Relaxed structures: P-3m1 Nd2O2S(0001) on Fd-3m Ge(111)

1 cell of Nd2O2S(0001) on 1 of Ge(111), with [2-1-10] along [10-1]; the film is strained by +1.1% and +1.1% in the plane and −1.0% along its normal. The learned potential PET-MAD placed the film on the substrate, for up to three pairs of terminations. DFT then relaxed up to 6 Å on each side of the interface, with the rest of the substrate held and the rest of the film rigid, and the same atoms of each slab alone.

The interface (14 Ge, 1 H, 6 Nd, 6 O and 3 S atoms), relaxed in r2SCAN+rVV10:
30
Lattice="4.0008 0 0 -2.0004 3.4648 0 0 0 57.6" pbc="T T F"
H 2.011 1.156 7.233
Ge 2.009 1.157 8.775
Ge 0.008 2.312 9.554
Ge 0.007 2.311 11.999
Ge 0.007 0.001 12.821
Ge 0 0 15.27
Ge 2 1.155 16.087
Ge 2 1.155 18.537
Ge 0 2.31 19.354
Ge 0 2.31 21.804
Ge 0 0 22.62
Ge -1.994 3.458 25.082
Ge 2.004 1.15 25.895
Ge 1.991 1.152 28.361
Ge -0.014 2.31 29.16
O 3.961 0.002 31.476
Nd 1.959 1.157 31.976
S -0.04 2.311 33.881
Nd 3.961 0 35.778
O 1.961 1.155 36.38
O 3.961 0 38.132
Nd 1.961 1.155 38.735
S -0.04 2.31 40.628
Nd 3.961 0 42.52
O 1.961 1.155 43.123
O 3.961 0 44.876
Nd 1.954 1.152 45.535
S -0.044 2.311 47.5
Nd 1.955 3.461 49.482
O 1.956 1.152 50.064

The strained slab of P-3m1 Nd2O2S(0001) alone (6 Nd, 6 O and 3 S atoms), relaxed in r2SCAN+rVV10:
15
Lattice="4.0008 0 0 -2.0004 3.4648 0 0 0 32" pbc="T T F"
O 1.976 3.446 6.76
Nd 1.976 1.136 7.338
S -0.024 2.291 9.245
Nd 1.976 3.446 11.142
O 1.976 1.136 11.748
O 1.976 3.446 13.501
Nd 1.976 1.136 14.104
S -0.025 2.291 15.996
Nd 1.976 3.446 17.888
O 1.976 1.136 18.492
O 1.976 3.446 20.244
Nd 1.969 1.133 20.904
S -0.029 2.292 22.868
Nd 1.97 3.442 24.85
O 1.971 1.133 25.433
